Relaxed surfaces of Zr2Se (P63/mmc)

Miller indices refer to the conventional cell with roughly a = 3.5 Å, c = 12.4 Å. A slab's termination, or an adsorbate's site, needn't be the most stable one. Unless it was free, the lattice is the bulk crystal's, which may come from another functional.

A (0001) slab (4 Se and 8 Zr atoms), relaxed in r2SCAN:
12
Lattice="3.5108 0 0 0 6.0808 0 0 0 27.3323" pbc="T T F"
Se 0 5.971 7.668
Zr 1.755 1.025 9.345
Zr 0 4.051 9.447
Zr 0 2.045 11.766
Zr 1.755 5.116 11.771
Se 0 0.034 13.678
Se 1.755 3.075 13.654
Zr 0 2.076 15.562
Zr 1.755 5.086 15.566
Zr 1.755 1.011 17.885
Zr 0 4.066 17.987
Se 1.755 2.93 19.664

A (0001) slab (2 Se and 4 Zr atoms), relaxed in r2SCAN with the first 2 atoms held:
6
Lattice="3.5108 0 0 -1.7554 3.0404 0 0 0 25.4366" pbc="T T F"
Zr 0 2.027 11.77
Se 0 0 13.666
Se 0 0 7.607
Zr 1.755 1.013 9.279
Zr 0 2.027 15.56
Zr 1.755 1.013 17.888

A (10-10) slab (10 Se and 20 Zr atoms), relaxed in r2SCAN:
30
Lattice="3.5108 0 0 0 12.3323 0 0 0 30.202" pbc="T T F"
Se 0 3.083 7.391
Zr 1.755 1.345 8.66
Zr 1.755 4.821 8.66
Zr 0 7.168 9.65
Zr 0 11.33 9.65
Se 1.755 9.249 10.199
Se 1.755 3.083 10.699
Zr 0 1.234 11.734
Zr 0 4.932 11.734
Zr 1.755 7.362 12.502
Zr 1.755 11.137 12.502
Se 0 9.249 13.45
Se 0 3.083 13.745
Zr 1.755 1.195 14.705
Zr 1.755 4.971 14.705
Zr 0 7.361 15.497
Zr 0 11.137 15.497
Se 1.755 9.249 16.457
Se 1.755 3.083 16.752
Zr 0 1.196 17.7
Zr 0 4.97 17.7
Zr 1.755 7.401 18.468
Zr 1.755 11.098 18.468
Se 0 9.249 19.503
Se 0 3.083 20.003
Zr 1.755 1.002 20.552
Zr 1.755 5.164 20.552
Zr 0 7.511 21.542
Zr 0 10.988 21.542
Se 1.755 9.249 22.811

A (10-13) slab (10 Se and 20 Zr atoms), relaxed in r2SCAN with the first 12 atoms held:
30
Lattice="3.5108 0 0 1.7554 15.3389 0 0 0 26.9098" pbc="T T F"
Se 1.755 2.012 12.076
Zr 3.511 4.139 12.389
Zr 3.511 14.622 12.579
Zr 3.511 11.507 12.796
Zr 1.755 6.651 12.986
Se 3.511 8.778 13.299
Se 3.511 0.204 14.521
Zr 1.755 2.331 14.833
Zr 1.755 12.814 15.023
Zr 1.755 9.699 15.241
Zr 3.511 4.843 15.431
Se 1.755 6.97 15.743
Zr 3.511 7.62 7.718
Zr 1.755 2.877 7.821
Zr 3.511 15.192 8.071
Zr 1.755 10.124 8.197
Se 3.511 12.409 8.157
Se 3.511 3.826 9.634
Zr 1.755 5.937 9.884
Zr 3.511 1.117 10.198
Zr 1.755 13.281 10.231
Zr 3.511 8.441 10.622
Se 1.755 10.589 10.851
Se 3.511 13.791 17.141
Zr 3.511 0.602 17.189
Zr 3.511 11.169 17.252
Zr 3.511 7.667 17.626
Zr 1.755 3.097 17.774
Se 3.511 5.083 18.328
Se 1.755 9.512 18.507

A (10-12) slab (10 Se and 20 Zr atoms), relaxed in r2SCAN:
30
Lattice="3.5108 0 0 0 13.75 0 0 0 27.8669" pbc="T T F"
Zr 1.755 3.969 7.9
Se 1.755 1.287 8.177
Se 0 8.368 8.314
Zr 1.755 10.391 8.585
Zr 0 12.954 8.741
Zr 0 5.83 9.447
Zr 0 2.527 10.075
Zr 0 9.124 11.09
Se 1.755 6.998 11.2
Se 0 0.036 11.28
Zr 1.755 11.67 11.44
Zr 1.755 4.326 12.012
Zr 1.755 1.32 12.973
Se 0 5.558 13.797
Zr 1.755 7.758 13.83
Zr 0 10.33 14.037
Se 1.755 12.53 14.07
Zr 0 3.018 14.894
Zr 0 0.012 15.855
Zr 0 6.418 16.427
Se 1.755 4.302 16.587
Se 0 11.09 16.667
Zr 1.755 8.963 16.777
Zr 1.755 1.811 17.792
Zr 1.755 12.258 18.42
Zr 1.755 5.134 19.125
Zr 0 7.697 19.282
Se 1.755 9.72 19.553
Se 0 3.051 19.69
Zr 0 0.369 19.967
